Relaxed structures from a DFT study of the aqueous cleavage of the Si-C bond of Si(OH)3-C(SiH3)3 (a cluster model of SiC or SiCO) by acid hydrolysis with H3O⁺; 3 further explicit waters

They can include metastable forms and fragments. Learned potentials proposed many of the starting structures.

The reactants' complex (1 C, 21 H, 7 O and 4 Si atoms, charge +1, singlet), relaxed in B3LYP-D4 in a continuum of water:
33
pbc="F F F"
O 0.96 1.077 -0.646
Si 0.085 -0.273 -0.267
O 0.344 -0.595 1.303
O -1.486 0.156 -0.569
C 0.603 -1.737 -1.272
Si -0.115 -1.623 -3.017
Si -0.013 -3.333 -0.467
Si 2.487 -1.816 -1.406
O 1.463 3.13 1.093
O -0.92 0.755 3.319
O -2.309 2.72 0.011
O -0.879 3.079 2.088
H 0.93 1.43 -1.549
H -0.119 -0.1 2.021
H 2.159 2.898 1.727
H -0.02 -0.231 -3.524
H -1.538 -2.045 -3.023
H 0.651 -2.514 -3.925
H 0.89 -3.749 0.635
H -0.047 -4.414 -1.485
H -1.384 -3.145 0.069
H 2.894 -3.192 -1.79
H 2.97 -0.873 -2.446
H 3.124 -1.476 -0.11
H -2.191 -0.499 -0.453
H 1.405 2.369 0.466
H 0.091 3.136 1.727
H -0.43 0.736 4.158
H -1.805 0.41 3.529
H -2.108 1.791 -0.254
H -3.265 2.747 0.176
H -1.495 2.96 1.265
H -0.932 2.22 2.613

The products' complex (1 C, 21 H, 7 O and 4 Si atoms, charge +1, singlet), relaxed in B3LYP-D4 in a continuum of water:
33
pbc="F F F"
O -3.949 -1.313 -0.948
Si -2.335 -1.473 -0.764
O -1.817 -1.535 0.769
O -1.67 -0.116 -1.433
C 1.485 -0.408 0.121
Si 2.499 0.751 1.195
Si 1.604 -2.187 0.707
Si 1.836 -0.215 -1.712
O -1.449 2.053 0.021
O -1.907 -2.845 -1.534
O 0.443 3.615 -0.659
O -1.335 0.741 2.259
H -4.53 -2.05 -0.706
H 0.432 -0.106 0.258
H 0.963 3.208 -1.372
H 3.86 0.201 1.421
H 2.642 2.09 0.567
H 1.838 0.924 2.516
H 1.189 -2.308 2.128
H 0.757 -3.085 -0.118
H 3.008 -2.662 0.592
H 1.388 1.117 -2.192
H 3.297 -0.328 -1.968
H 1.149 -1.265 -2.506
H -1.492 1.268 -0.611
H -1.334 1.653 0.945
H -2.012 0.985 2.912
H -1.009 -3.193 -1.413
H -1.818 0.073 -2.373
H 1.086 3.769 0.054
H -0.647 2.655 -0.224
H -1.68 -0.73 1.32
H -0.495 0.718 2.748

An intermediate (1 C, 21 H, 7 O and 4 Si atoms, charge +1, singlet), relaxed in B3LYP-D4 in a continuum of water:
33
pbc="F F F"
O -1.729 -0.602 1.729
Si -0.644 -0.203 0.526
O -0.904 -0.567 -1.058
O -1.182 1.479 0.388
C 1.14 0.091 1.069
Si 1.232 -0.005 2.95
Si 1.739 1.804 0.542
Si 2.336 -1.199 0.369
O -1.77 1.06 -3.246
O -0.256 -2.233 0.631
O -1.1 -3.769 -1.358
O -1.507 2.955 -1.532
H -2.311 0.112 2.028
H -1.225 0.102 -1.692
H -1.305 1.985 1.206
H 2.63 0.238 3.397
H 0.818 -1.34 3.444
H 0.367 1.028 3.576
H 3.191 1.938 0.827
H 1.544 2.012 -0.915
H 1.056 2.894 1.282
H 2.498 -2.368 1.267
H 3.684 -0.575 0.247
H 1.955 -1.652 -0.988
H -1.177 1.026 -4.015
H -2.664 0.913 -3.596
H -1.34 2.312 -0.66
H -0.56 -2.657 1.448
H -0.576 -2.8 -0.132
H -0.498 -4.508 -1.544
H -1.13 -3.261 -2.185
H -1.612 2.31 -2.313
H -0.702 3.48 -1.689
